Relaxed point defects in TiSi5N8 (P-6)

Each is one defect in a periodic cell, named by the atoms that it adds and removes. Nearby atoms may have rearranged, and its site needn't be the most stable one. Unless it was free, the lattice is the bulk crystal's, which may come from another functional.

Si in place of one N atom (N71Si46Ti9, charge +2, atomic moments summing to 0.9 μB), loosely relaxed in r2SCAN:
126
Lattice="0 0 8.7163 13.3422 0 0 6.6711 11.5546 0" pbc="T T T"
Ti 1.745 0.478 0.009
Ti 12.215 1.208 0.004
Si 6.033 2.24 0.01
N 8.943 2.426 0.011
N 4.352 2.689 0.021
N 6.707 3.814 0.004
Si 8.405 4.061 0.011
N 10.986 6.186 0.025
N 6.803 6.44 0.027
N 13.311 7.733 0.009
Si 4.991 8.318 0.032
Si 12.223 9.101 0.01
N 8.897 10.005 0.01
N 17.603 10.115 0.014
Ti 6.753 10.159 0.014
N 13.242 10.502 0.009
Si 5.62 5.149 0.123
N 6.272 8.71 1.37
N 15.461 11.547 1.443
N 2.538 1.211 1.529
N 6.379 1.354 1.465
N 11.09 1.487 1.456
Si 9.381 1.612 1.461
Si 3.436 2.66 1.475
Si 13.896 3.482 1.471
N 15.574 3.895 1.466
N 8.977 4.829 1.463
N 13.42 5.295 1.465
Si 15.369 5.556 1.462
Si 10.012 6.217 1.465
Si 7.267 7.253 1.473
N 8.949 7.59 1.465
N 15.549 8.806 1.465
N 11.258 9.129 1.459
Si 9.523 9.217 1.467
Si 16.565 10.234 1.467
Si 13.74 11.315 1.462
N 6.713 11.54 1.502
Si 5.628 5.168 2.812
Ti 1.672 0.313 2.931
Ti 12.22 1.199 2.94
Si 6.035 2.249 2.917
N 8.935 2.418 2.914
N 4.358 2.698 2.917
N 13.448 2.748 2.941
N 6.708 3.825 2.918
Si 8.407 4.058 2.915
N 10.99 6.177 2.901
N 15.709 6.392 2.911
N 6.774 6.474 2.905
N 13.316 7.732 2.915
Si 15.042 8.016 2.931
Si 12.221 9.101 2.918
Ti 6.12 9.927 2.905
N 8.951 9.995 2.917
N 17.542 10.299 2.918
N 13.243 10.502 2.916
Si 12.715 6.107 2.956
N 15.617 3.948 4.347
N 4.667 5.346 4.311
Si 16.285 5.547 4.343
N 2.521 1.171 4.366
N 6.375 1.362 4.369
N 11.081 1.524 4.383
Si 9.37 1.613 4.374
Si 3.408 2.645 4.366
Si 13.919 3.639 4.375
N 8.98 4.816 4.368
N 13.162 5.221 4.373
Si 10.016 6.203 4.368
Si 7.241 7.265 4.366
N 8.946 7.562 4.358
N 6.452 8.794 4.375
N 15.585 8.786 4.375
N 11.263 9.104 4.372
Si 9.513 9.192 4.371
Si 16.561 10.236 4.373
Si 13.73 11.318 4.372
N 6.669 11.53 4.372
N 15.446 11.55 4.372
Ti 1.683 0.317 5.816
Ti 12.26 1.24 5.812
Si 6.023 2.256 5.819
N 8.915 2.424 5.827
N 4.347 2.674 5.811
N 13.5 2.768 5.821
N 6.677 3.847 5.819
Si 8.384 4.067 5.822
Si 5.596 5.192 5.816
Si 12.7 6.068 5.825
N 10.968 6.213 5.824
N 15.841 6.382 5.818
N 6.768 6.468 5.815
N 13.336 7.697 5.823
Si 15.074 7.945 5.817
Si 12.24 9.072 5.822
Ti 6.114 9.926 5.845
N 8.948 9.99 5.826
N 17.542 10.289 5.822
N 13.242 10.493 5.823
N 2.557 1.204 7.217
N 6.72 11.543 7.238
N 6.377 1.358 7.27
N 11.091 1.494 7.273
Si 9.38 1.613 7.274
Si 3.429 2.674 7.265
Si 13.929 3.635 7.265
N 15.622 3.956 7.289
N 8.971 4.828 7.274
N 13.154 5.209 7.276
N 4.668 5.331 7.327
Si 16.282 5.553 7.295
Si 10.012 6.211 7.274
Si 7.244 7.234 7.268
N 8.933 7.58 7.281
N 15.573 8.788 7.261
N 11.259 9.109 7.277
Si 9.521 9.205 7.271
Si 16.568 10.229 7.271
Si 13.738 11.315 7.272
N 15.463 11.544 7.294
N 6.247 8.692 7.383
N 13.492 2.717 8.707
Si 12.715 6.106 8.69
N 15.661 6.374 8.715
Si 15.034 8.013 8.711

Si in place of one N atom (N71Si46Ti9, charge +4, atomic moments summing to 0.8 μB), loosely relaxed in r2SCAN:
126
Lattice="0 0 8.7163 13.3422 0 0 6.6711 11.5546 0" pbc="T T T"
Si 6.034 2.268 0.004
N 8.913 2.447 0.011
N 4.339 2.599 0.005
N 6.674 3.87 -0.001
Si 8.376 4.089 0
Si 5.618 5.228 0.004
N 6.751 6.552 0.019
N 9.063 10.02 0.13
N 8.741 0.007 1.453
N 2.334 1.312 1.453
N 6.389 1.381 1.453
N 11.084 1.429 1.453
Si 9.336 1.612 1.453
Si 3.428 2.674 1.453
Si 13.97 3.603 1.452
N 2.301 3.964 1.452
N 8.96 4.832 1.453
N 13.151 5.141 1.452
N 4.675 5.333 1.452
Si 16.301 5.565 1.452
Si 10.062 6.152 1.453
Si 7.317 7.291 1.452
N 9.026 7.551 1.453
N 15.576 8.768 1.452
N 6.679 8.99 1.452
N 11.468 9 1.453
Si 9.828 9.05 1.453
Si 7.87 10.244 1.452
Si 16.48 10.236 1.452
Si 13.7 11.325 1.453
N 9.062 10.021 2.775
Si 6.034 2.268 2.901
N 8.913 2.447 2.894
N 4.339 2.599 2.9
N 13.584 2.643 2.916
N 6.674 3.87 2.906
Si 8.376 4.089 2.905
Si 5.618 5.228 2.9
Si 12.721 6.022 2.91
N 10.99 6.183 2.912
N 15.843 6.382 2.907
N 6.752 6.552 2.886
N 13.381 7.644 2.933
Si 15.096 7.937 2.912
Si 12.34 9.029 2.944
N 17.457 10.329 2.911
N 13.245 10.497 2.913
Ti 1.543 0.659 3.007
Ti 12.086 1.332 3.019
Ti 5.962 9.939 3.076
N 13.258 0.008 4.276
N 8.941 7.616 4.338
N 11.281 9.09 4.341
Si 9.549 9.22 4.339
N 8.744 0.021 4.371
N 2.542 1.185 4.429
N 6.394 1.388 4.355
Si 9.268 1.651 4.369
N 11.011 1.669 4.417
Si 3.46 2.67 4.368
Si 13.971 3.622 4.368
N 2.312 3.943 4.359
N 8.946 4.866 4.351
N 13.158 5.155 4.362
N 4.677 5.345 4.356
Si 16.297 5.56 4.361
Si 10.02 6.231 4.354
Si 7.255 7.272 4.366
N 6.38 8.777 4.413
N 15.572 8.781 4.366
Si 16.488 10.246 4.376
Si 13.697 11.328 4.364
Ti 1.642 0.306 5.811
Ti 12.215 1.29 5.811
Si 6.055 2.272 5.811
N 8.843 2.465 5.811
N 4.37 2.647 5.811
N 13.547 2.7 5.81
N 6.67 3.869 5.811
Si 8.361 4.127 5.811
Si 5.611 5.211 5.811
Si 12.698 6.035 5.811
N 10.963 6.214 5.811
N 15.813 6.38 5.811
N 6.796 6.477 5.811
N 13.326 7.675 5.81
Si 15.056 7.943 5.811
Si 12.241 9.052 5.811
Ti 6.069 9.974 5.81
N 8.981 10.035 5.811
N 17.508 10.363 5.811
N 13.211 10.499 5.811
N 2.542 1.185 7.192
N 11.011 1.669 7.205
N 6.38 8.778 7.208
Si 16.488 10.246 7.245
N 8.744 0.021 7.25
N 13.258 0.009 7.345
N 6.395 1.388 7.267
Si 9.267 1.651 7.252
Si 3.46 2.67 7.253
Si 13.971 3.622 7.253
N 2.312 3.943 7.262
N 8.947 4.865 7.27
N 13.158 5.155 7.259
N 4.677 5.345 7.265
Si 16.297 5.56 7.261
Si 10.02 6.231 7.267
Si 7.255 7.273 7.254
N 8.941 7.616 7.283
N 15.571 8.781 7.255
N 11.281 9.089 7.28
Si 9.549 9.22 7.282
Si 13.697 11.328 7.258
Ti 5.963 9.939 8.544
Ti 1.541 0.661 8.614
Ti 12.085 1.332 8.603
N 13.583 2.644 8.705
Si 12.721 6.022 8.711
N 10.99 6.183 8.709
N 15.843 6.382 8.714
N 13.381 7.644 8.689
Si 15.095 7.937 8.709
Si 12.34 9.028 8.678
N 17.457 10.329 8.711
N 13.245 10.497 8.709
